Relaxed structures from a DFT study of a regular Si-O bond near the interface of amorphous La2O3 on amorphous SiO2

They can include metastable forms and reference structures, such as a clean host or a free molecule. Learned potentials proposed many of the starting structures, and made any amorphous part.

A reaction's end (H2La36O125Si35), relaxed in HSE06:
198
Lattice="11 0 0 0 11 0 0 0 26.0342" pbc="T T T"
Si 1.352 3.838 0.098
La 4.894 10.405 0.087
O 0.984 8.109 0.217
O 5.634 8.061 0.265
La 1.32 0.81 0.443
O 7.416 10.735 0.577
La 8.701 2.95 0.802
O 9.97 0.367 0.86
O 0.106 3.186 0.892
O 2.722 3.323 0.871
La 10.316 6.429 0.89
O 2.999 10.405 1.079
La 2.794 6.998 1.37
O 6.109 3.284 1.562
O 8.801 4.933 2.215
O 5.367 10.585 2.445
O 9.488 8.216 2.53
La 7.251 8.983 2.505
O 0.905 6.125 2.579
La 6.492 5.311 2.82
O 1.292 0.898 2.895
O 8.583 2.023 2.884
O 4.12 5.706 2.911
La 10.067 0.064 3.318
La 2.727 3.833 3.34
La 6.333 1.527 3.448
O 2.753 8.277 3.371
La 3.081 10.581 3.467
O 6.379 7.488 4.047
O 4.12 2.291 4.126
La 9.608 3.886 4.228
La 0.162 7.557 4.193
O 7.917 10.238 4.359
O 6.994 4.089 4.591
O 0.381 9.809 4.835
O 0.989 3.645 4.885
La 3.998 7.122 4.933
O 10.113 1.64 5.07
O 3.542 4.92 5.591
O 10.007 5.793 5.616
O 6.329 1.436 5.779
La 1.215 1.551 5.854
O 2.982 10.784 5.957
O 1.782 7.351 6.062
La 7.33 8.585 6.099
La 5.306 3.49 6.159
La 8.465 1.022 6.528
La 1.397 5.143 6.75
O 5.169 8.233 6.849
La 1.333 9.443 7.003
O 8.711 3.123 7.583
O 7.312 10.334 7.641
La 8.754 5.611 7.704
La 4.824 10.645 7.664
O 10.524 10.961 7.651
O 1.38 2.816 7.796
O 8.713 7.902 7.828
O 6.249 4.996 8.05
O 4.921 2.097 8.261
O 10.864 5.324 8.585
O 2.781 10.019 8.645
O 2.892 5.477 8.796
La 4.803 6.896 9.003
La 6.95 3.008 9.224
La 9.252 9.779 9.161
La 10.48 2.984 9.335
La 3.1 3.051 9.384
O 5.172 9.23 9.808
O 8.77 1.405 9.992
O 8.566 4.508 10.114
La 1.134 6.255 10.354
O 0.045 8.62 10.497
O 1.149 3.87 10.748
O 2.561 1.343 10.931
La 2.891 9.937 10.856
O 3.166 7.377 11.017
O 6.109 6.67 11.092
O 6.395 2.44 11.513
O 8.456 9.873 11.463
O 4.05 3.844 11.607
La 6.352 8.919 11.689
La 7.999 5.431 12.077
La 8.391 1.215 12.162
Si 5.32 3.22 12.431
O 4.876 10.639 12.385
O 10.633 6.347 12.475
La 1.932 2.723 12.564
O 10.73 1.807 12.675
La 4.239 6.183 12.694
La 10.284 8.843 12.66
O 1.579 9.906 13.015
O 5.999 4.515 13.094
O 8.652 3.513 13.28
O 1.901 5.23 13.326
O 8.181 7.58 13.447
O 4.612 2.105 13.455
Si 4.802 0.494 13.728
Si 0.469 5.825 13.757
O 9.73 10.829 13.95
O 5.67 7.797 13.979
Si 10.625 1.129 14.158
Si 1.986 10.542 14.425
O 6.198 0.313 14.576
O 10.66 4.696 14.582
O 3.176 7.706 14.604
O 3.536 10.99 14.603
O 1.175 0.943 14.656
Si 9.406 3.657 14.68
H 2.935 5.011 14.718
O 0.671 7.153 14.747
Si 7.132 7.749 14.676
H 4.094 8.003 14.773
O 3.889 5 14.934
O 9.965 2.219 15.17
Si 1.856 7.935 15.54
O 7.429 9.153 15.463
O 1.558 9.517 15.617
O 8.425 4.203 15.827
O 7.279 6.573 15.8
Si 6.773 10.552 15.903
O 5.888 4.412 16.479
Si 4.387 4.956 16.478
Si 7.344 5.142 16.533
O 7.857 0.494 16.639
O 5.548 10.298 16.93
O 2.061 7.404 17.053
O 3.25 4.078 17.182
O 4.438 6.396 17.216
O 0.993 2.761 17.748
Si 8.3 1.161 18.035
Si 3.362 7.296 18.023
O 7.791 5.23 18.102
O 9.906 1.277 18.151
O 7.643 2.622 18.255
Si 2.422 3.272 18.281
O 4.013 8.73 18.309
Si 5.243 9.752 18.416
O 3.355 2.018 18.644
Si 10.801 2.453 18.803
O 9.868 3.762 19.017
Si 8.258 3.946 18.973
O 6.581 9.035 19.029
O 7.808 0.284 19.286
O 2.975 6.648 19.433
O 4.826 10.976 19.388
O 2.03 4.222 19.534
Si 3.775 1.083 19.88
Si 7.649 9.841 19.956
O 0.441 2.026 20.23
O 9.119 9.184 20.155
Si 2.641 5.419 20.417
O 2.465 0.334 20.452
O 7.714 4.062 20.483
O 4.414 2.081 20.992
O 3.997 4.787 21.033
O 0.418 8.181 21.091
Si 1.125 0.902 21.174
Si 10.29 9.322 21.287
O 0.024 10.747 21.29
O 6.934 10.038 21.38
O 1.639 5.945 21.579
Si 4.44 3.462 21.836
Si 7.499 3.795 22.047
Si 1.452 7.473 22.124
O 2.976 8.078 22.11
O 5.918 3.734 22.382
O 1.635 1.502 22.583
O 8.119 2.38 22.554
O 9.556 9.185 22.702
O 8.109 5.023 22.878
Si 6.38 10.05 22.86
O 4.82 9.677 23.017
O 3.501 3.309 23.147
Si 3.935 8.362 23.369
O 6.465 0.517 23.519
O 0.929 7.742 23.625
Si 2.49 2.174 23.784
O 4.953 7.183 23.776
O 7.203 8.993 23.762
Si 7.598 1.628 23.905
Si 8.773 8.639 23.969
O 8.993 7.074 24.187
Si 8.272 5.629 24.361
O 8.832 0.849 24.621
O 1.397 2.958 24.703
O 3.085 8.685 24.72
O 0.98 10.297 24.711
O 3.42 1.336 24.806
Si 1.383 8.784 24.857
O 6.968 2.642 24.957
O 6.826 5.905 25.075
Si 5.475 6.802 25.291
O 9.174 4.82 25.37
O 9.245 9.307 25.351
La 4.864 3.477 25.752
O 4.448 5.753 25.946
Si 8.854 10.793 25.9
O 1.325 5.41 25.967
